Relaxed structures from a DFT study of SiCl2I2 adsorbed on Si-terminated NbSi2(10-12)

They can include metastable forms and reference structures, such as a clean host or a free molecule. Learned potentials proposed many of the starting structures, and made any amorphous part.

A slab (Cl2I2Nb27Si61), relaxed in rev-vdW-DF2 with the first 45 atoms held:
92
Lattice="14.3393 0 0 -4.658 10.7008 0 0 0 27.5" pbc="T T F"
Si 10.837 1.617 6
Si 6.56 2.243 6.037
Si -0.275 5.184 6
Si 9.787 5.81 6.037
Si 2.952 8.751 6
Si -1.325 9.377 6.037
Si 13.782 0.504 6.487
Si 2.67 4.071 6.487
Si 5.897 7.638 6.487
Nb 8.364 0.541 6.881
Si 4.105 1.081 6.863
Nb 11.592 4.108 6.881
Si 7.332 4.648 6.863
Nb 0.479 7.674 6.881
Si 10.559 8.215 6.863
Nb 0.284 2.986 7.313
Nb 3.511 6.553 7.313
Nb 6.738 10.12 7.313
Nb 1.702 0.082 7.744
Nb 4.929 3.648 7.744
Nb 8.156 7.215 7.744
Si 9.119 3.031 7.763
Si -1.993 6.598 7.763
Si 1.234 10.165 7.763
Si 12.238 1.901 8.138
Si 1.126 5.468 8.138
Si 4.353 9.035 8.138
Si 6.803 2.023 8.588
Si 2.526 2.649 8.626
Si 10.03 5.59 8.588
Si 5.753 6.216 8.626
Si -1.082 9.157 8.588
Si 8.981 9.783 8.626
Si 9.748 0.911 9.076
Si -1.364 4.478 9.076
Si 1.863 8.045 9.076
Nb 4.331 0.947 9.47
Si 0.071 1.487 9.451
Nb 7.558 4.514 9.47
Si 3.298 5.054 9.451
Nb 10.785 8.081 9.47
Si 6.525 8.621 9.451
Nb 10.589 3.393 9.901
Nb -0.523 6.96 9.901
Nb 2.704 10.526 9.901
Nb 12.006 0.493 10.31
Si 5.086 3.439 10.317
Nb 0.895 4.065 10.311
Si 8.31 6.991 10.321
Nb 4.12 7.63 10.315
Si -2.802 10.561 10.321
Si 8.222 2.306 10.706
Si 11.447 5.874 10.71
Si 0.337 9.431 10.746
Si 2.728 2.437 11.249
Si 12.841 3.071 11.183
Si 1.722 6.651 11.171
Si 9.187 9.566 11.248
Si 4.951 10.201 11.181
Si 5.96 6.005 11.256
Si 5.726 1.357 11.66
Si 8.935 4.896 11.712
Si -2.152 8.469 11.708
Nb 0.313 1.381 12.036
Nb 3.545 4.95 12.029
Nb 6.767 8.518 12.037
Si 10.462 1.897 12.207
Si -0.645 5.451 12.208
Si 2.573 9.042 12.243
Nb 3.357 0.224 12.412
Nb 6.586 3.78 12.406
Nb 9.816 7.343 12.401
Si 12.279 0.195 12.946
Nb 7.973 0.897 12.865
Si 1.166 3.753 12.949
Nb 11.192 4.439 12.858
Si 4.383 7.369 12.951
Nb 0.102 8.015 12.957
Si 4.205 2.644 13.203
Si 7.429 6.203 13.214
Si -3.676 9.77 13.205
Si 1.725 6.108 13.525
Si -2.228 6.836 13.548
Si 12.756 2.536 13.57
Si 8.917 3.296 13.605
Si 4.935 9.748 13.578
Si 1.033 10.548 13.565
I 0.195 8.666 15.945
I -0.853 4.781 16.374
Cl 2.591 6.008 16.95
Si 0.623 6.534 17.246
Cl 0.346 6.948 19.237

A slab (Cl2I2Nb27Si61), relaxed in rev-vdW-DF2 with the first 45 atoms held:
92
Lattice="14.3393 0 0 -4.658 10.7008 0 0 0 27.5" pbc="T T F"
Si 10.837 1.617 6
Si 6.56 2.243 6.037
Si -0.275 5.184 6
Si 9.787 5.81 6.037
Si 2.952 8.751 6
Si -1.325 9.377 6.037
Si 13.782 0.504 6.487
Si 2.67 4.071 6.487
Si 5.897 7.638 6.487
Nb 8.364 0.541 6.881
Si 4.105 1.081 6.863
Nb 11.592 4.108 6.881
Si 7.332 4.648 6.863
Nb 0.479 7.674 6.881
Si 10.559 8.215 6.863
Nb 0.284 2.986 7.313
Nb 3.511 6.553 7.313
Nb 6.738 10.12 7.313
Nb 1.702 0.082 7.744
Nb 4.929 3.648 7.744
Nb 8.156 7.215 7.744
Si 9.119 3.031 7.763
Si -1.993 6.598 7.763
Si 1.234 10.165 7.763
Si 12.238 1.901 8.138
Si 1.126 5.468 8.138
Si 4.353 9.035 8.138
Si 6.803 2.023 8.588
Si 2.526 2.649 8.626
Si 10.03 5.59 8.588
Si 5.753 6.216 8.626
Si -1.082 9.157 8.588
Si 8.981 9.783 8.626
Si 9.748 0.911 9.076
Si -1.364 4.478 9.076
Si 1.863 8.045 9.076
Nb 4.331 0.947 9.47
Si 0.071 1.487 9.451
Nb 7.558 4.514 9.47
Si 3.298 5.054 9.451
Nb 10.785 8.081 9.47
Si 6.525 8.621 9.451
Nb 10.589 3.393 9.901
Nb -0.523 6.96 9.901
Nb 2.704 10.526 9.901
Nb 12.007 0.49 10.31
Si 5.103 3.425 10.343
Nb 0.887 4.064 10.303
Si 8.309 6.987 10.325
Nb 4.122 7.627 10.307
Si -2.802 10.553 10.326
Si 8.211 2.305 10.723
Si 11.448 5.871 10.709
Si 0.336 9.438 10.712
Si 2.702 2.409 11.194
Si 12.838 3.071 11.178
Si 1.718 6.64 11.181
Si 4.948 10.2 11.183
Si 5.949 5.982 11.254
Si 9.181 9.561 11.257
Si 5.696 1.331 11.736
Si 8.925 4.885 11.72
Si -2.175 8.458 11.709
Nb 0.307 1.381 12.035
Nb 3.517 4.946 12.023
Nb 6.762 8.516 12.036
Si 10.485 1.877 12.191
Si -0.648 5.464 12.207
Si 2.576 9.027 12.206
Nb 3.354 0.2 12.419
Nb 9.815 7.334 12.412
Nb 6.57 3.771 12.488
Si 12.277 0.221 12.95
Nb 7.967 0.874 12.869
Si 1.167 3.787 12.934
Nb 11.2 4.453 12.861
Si 4.374 7.333 12.944
Nb 0.081 8.016 12.866
Si 4.062 2.653 13.175
Si 7.44 6.239 13.191
Si -3.679 9.77 13.21
Si 12.821 2.604 13.573
Si 8.992 3.248 13.574
Si 1.686 6.153 13.579
Si -2.186 6.86 13.602
Si 4.904 9.698 13.576
Si 1.044 10.399 13.603
I 6.352 3.139 15.64
Cl 5.095 6.566 16.446
I 2.444 4.007 16.688
Si 4.798 4.61 17
Cl 5.322 4.398 18.973

A slab (Cl2I2Nb27Si61), relaxed in rev-vdW-DF2 with the first 45 atoms held:
92
Lattice="14.3393 0 0 -4.658 10.7008 0 0 0 27.5" pbc="T T F"
Si 10.837 1.617 6
Si 6.56 2.243 6.037
Si -0.275 5.184 6
Si 9.787 5.81 6.037
Si 2.952 8.751 6
Si -1.325 9.377 6.037
Si 13.782 0.504 6.487
Si 2.67 4.071 6.487
Si 5.897 7.638 6.487
Nb 8.364 0.541 6.881
Si 4.105 1.081 6.863
Nb 11.592 4.108 6.881
Si 7.332 4.648 6.863
Nb 0.479 7.674 6.881
Si 10.559 8.215 6.863
Nb 0.284 2.986 7.313
Nb 3.511 6.553 7.313
Nb 6.738 10.12 7.313
Nb 1.702 0.082 7.744
Nb 4.929 3.648 7.744
Nb 8.156 7.215 7.744
Si 9.119 3.031 7.763
Si -1.993 6.598 7.763
Si 1.234 10.165 7.763
Si 12.238 1.901 8.138
Si 1.126 5.468 8.138
Si 4.353 9.035 8.138
Si 6.803 2.023 8.588
Si 2.526 2.649 8.626
Si 10.03 5.59 8.588
Si 5.753 6.216 8.626
Si -1.082 9.157 8.588
Si 8.981 9.783 8.626
Si 9.748 0.911 9.076
Si -1.364 4.478 9.076
Si 1.863 8.045 9.076
Nb 4.331 0.947 9.47
Si 0.071 1.487 9.451
Nb 7.558 4.514 9.47
Si 3.298 5.054 9.451
Nb 10.785 8.081 9.47
Si 6.525 8.621 9.451
Nb 10.589 3.393 9.901
Nb -0.523 6.96 9.901
Nb 2.704 10.526 9.901
Nb 12.008 0.499 10.316
Si 5.083 3.425 10.32
Nb 0.893 4.063 10.314
Si 8.312 6.993 10.32
Nb 4.121 7.627 10.31
Si -2.797 10.571 10.315
Si 8.22 2.305 10.708
Si 11.449 5.866 10.747
Si 0.337 9.44 10.706
Si 12.835 3.08 11.161
Si 5.958 6.002 11.25
Si 1.724 6.635 11.181
Si 9.184 9.571 11.249
Si 4.954 10.2 11.181
Si 2.735 2.439 11.254
Si 5.705 1.331 11.713
Si 8.959 4.901 11.711
Si -2.161 8.489 11.666
Nb 0.321 1.383 12.025
Nb 3.54 4.952 12.039
Nb 6.769 8.516 12.037
Si 10.469 1.882 12.208
Si -0.652 5.475 12.243
Si 2.579 9.033 12.209
Nb 3.358 0.213 12.405
Nb 6.587 3.776 12.399
Nb 9.811 7.356 12.413
Nb 7.964 0.872 12.857
Si 1.157 3.802 12.949
Si 4.394 7.345 12.946
Nb 0.088 8.03 12.865
Si 12.281 0.199 12.956
Nb 11.217 4.443 12.951
Si 4.197 2.638 13.215
Si 7.433 6.204 13.205
Si -3.684 9.78 13.206
Si 12.863 2.559 13.521
Si 8.883 3.257 13.54
Si 1.709 6.184 13.579
Si -2.191 6.972 13.568
Si 4.898 9.704 13.574
Si 1.032 10.431 13.605
I 11.229 5.028 15.932
Cl 10.256 1.459 16.454
I -0.469 2.057 16.774
Si 11.581 2.852 17.159
Cl 11.262 3.186 19.156

A slab (Cl2I2Nb27Si61), relaxed in rev-vdW-DF2 with the first 45 atoms held:
92
Lattice="14.3393 0 0 -4.658 10.7008 0 0 0 27.5" pbc="T T F"
Si 10.837 1.617 6
Si 6.56 2.243 6.037
Si -0.275 5.184 6
Si 9.787 5.81 6.037
Si 2.952 8.751 6
Si -1.325 9.377 6.037
Si 13.782 0.504 6.487
Si 2.67 4.071 6.487
Si 5.897 7.638 6.487
Nb 8.364 0.541 6.881
Si 4.105 1.081 6.863
Nb 11.592 4.108 6.881
Si 7.332 4.648 6.863
Nb 0.479 7.674 6.881
Si 10.559 8.215 6.863
Nb 0.284 2.986 7.313
Nb 3.511 6.553 7.313
Nb 6.738 10.12 7.313
Nb 1.702 0.082 7.744
Nb 4.929 3.648 7.744
Nb 8.156 7.215 7.744
Si 9.119 3.031 7.763
Si -1.993 6.598 7.763
Si 1.234 10.165 7.763
Si 12.238 1.901 8.138
Si 1.126 5.468 8.138
Si 4.353 9.035 8.138
Si 6.803 2.023 8.588
Si 2.526 2.649 8.626
Si 10.03 5.59 8.588
Si 5.753 6.216 8.626
Si -1.082 9.157 8.588
Si 8.981 9.783 8.626
Si 9.748 0.911 9.076
Si -1.364 4.478 9.076
Si 1.863 8.045 9.076
Nb 4.331 0.947 9.47
Si 0.071 1.487 9.451
Nb 7.558 4.514 9.47
Si 3.298 5.054 9.451
Nb 10.785 8.081 9.47
Si 6.525 8.621 9.451
Nb 10.589 3.393 9.901
Nb -0.523 6.96 9.901
Nb 2.704 10.526 9.901
Nb 12.006 0.495 10.309
Si 5.088 3.435 10.317
Nb 0.895 4.066 10.315
Si 8.307 6.99 10.317
Nb 4.119 7.629 10.31
Si -2.8 10.562 10.317
Si 8.222 2.306 10.706
Si 11.445 5.866 10.707
Si 0.338 9.44 10.74
Si 12.838 3.067 11.182
Si 1.721 6.645 11.169
Si 9.181 9.57 11.244
Si 4.952 10.2 11.174
Si 2.727 2.439 11.254
Si 5.959 6.003 11.254
Si 5.718 1.349 11.677
Si 8.931 4.896 11.713
Si -2.157 8.47 11.713
Nb 0.313 1.384 12.036
Nb 3.544 4.95 12.029
Nb 6.767 8.52 12.039
Si 10.464 1.895 12.211
Si -0.634 5.456 12.218
Si 2.585 9.032 12.229
Nb 3.358 0.222 12.399
Nb 6.586 3.778 12.407
Nb 9.805 7.346 12.393
Si 12.279 0.219 12.947
Nb 7.966 0.89 12.859
Nb 11.19 4.434 12.861
Si 4.397 7.369 12.94
Nb 0.098 8.022 12.949
Si 1.168 3.768 12.957
Si 4.211 2.637 13.206
Si 7.425 6.204 13.215
Si -3.691 9.779 13.199
Si 1.748 6.141 13.533
Si -2.26 6.802 13.529
Si 12.791 2.577 13.577
Si 8.916 3.292 13.604
Si 4.948 9.765 13.573
Si 1.035 10.495 13.567
I -0.54 8.072 15.88
Cl 3.139 8.138 16.529
Si 1.406 8.91 17.326
I 6.191 0.651 17.398
Cl 1.151 8.153 19.22
